Crystal record: CrCo7 (P4/mmm)

This crystal was derived from CrNi7 (P4/mmm; itself a constructed crystal) by replacing Ni by Co.

How was it computed?
Structure relaxed by PBEsol in the program VASP. Also run on that structure: HLE17 (VASP). Relaxed separately: the machine-learned potential PET-OMat-S and r2SCAN (VASP).

Computing times, on virtual CPUs of a shared Intel Xeon server
Method | k-points | One run
PBEsol (VASP) | 7×7×10 | not given
r2SCAN (VASP) | 7×7×10 | not given
HLE17 (VASP) | 7×7×10 | not given
PET-OMat-S | n/a | under 1 s on 1 CPU
PBEsol+DMFT (w2dynamics) | 10×8×8 | 13 min on 16 CPUs
One run is the wall time to compute the 8-atom cell from scratch, at fixed geometry with those k-points, plus any analysis of its bands, orbitals and charges, which differs between methods. DMFT's k-points and times are for primitive cells, which can have fewer atoms, and one run covers its bands and all the iterations of its loop.

HLE17 is the meta-GGA TPSS with its exchange raised by a quarter and its correlation halved, for band gaps. The density of states is a broadened average over interpolated bands, and can be 20% or more from the value at the Fermi level itself. The spins were started parallel, and another order may lie lower.

Where are the atoms?
The crystal is tetragonal (P4/mmm). Its primitive cell in extended XYZ format, in Å:
8
Lattice="4.9 0 0 0 4.9 0 0 0 3.444" pbc="T T T"
Cr 0 0 0
Co 2.45 2.45 0
Co 0 2.45 0
Co 2.45 0 0
Co 1.223 1.223 1.722
Co 3.677 3.677 1.722
Co 3.677 1.223 1.722
Co 1.223 3.677 1.722

What does the calculation predict?
Property | Method and value
Formation energy (eV/atom) | PET-OMat-S gives 0.051
Spin moment per atom (μB) | r2SCAN gives 1.86, HLE17 gives 1.89
Volume per atom (Å³) | PET-OMat-S gives 10.83
Bulk modulus (GPa) | PET-OMat-S gives 166
Density of states at E_F (states/eV per atom) | r2SCAN gives 0.87, HLE17 gives 0.69

Dynamical mean-field theory (PBEsol+DMFT in w2dynamics; U = 7.3 eV and J = 0.88 eV on Co d; U = 4.5 eV and J = 0.7 eV on Cr d) describes the paramagnet at 600 K. Such results depend on U and J. The paramagnet is a Fermi liquid. It has a mass enhancement of 1.9 and unscreened d moments of up to 0.9 μB.

What is known of its stability?
At 0 K, PET-OMat-S finds no imaginary vibration in a supercell of 64 atoms. In PBEsol it is unstable against its elements.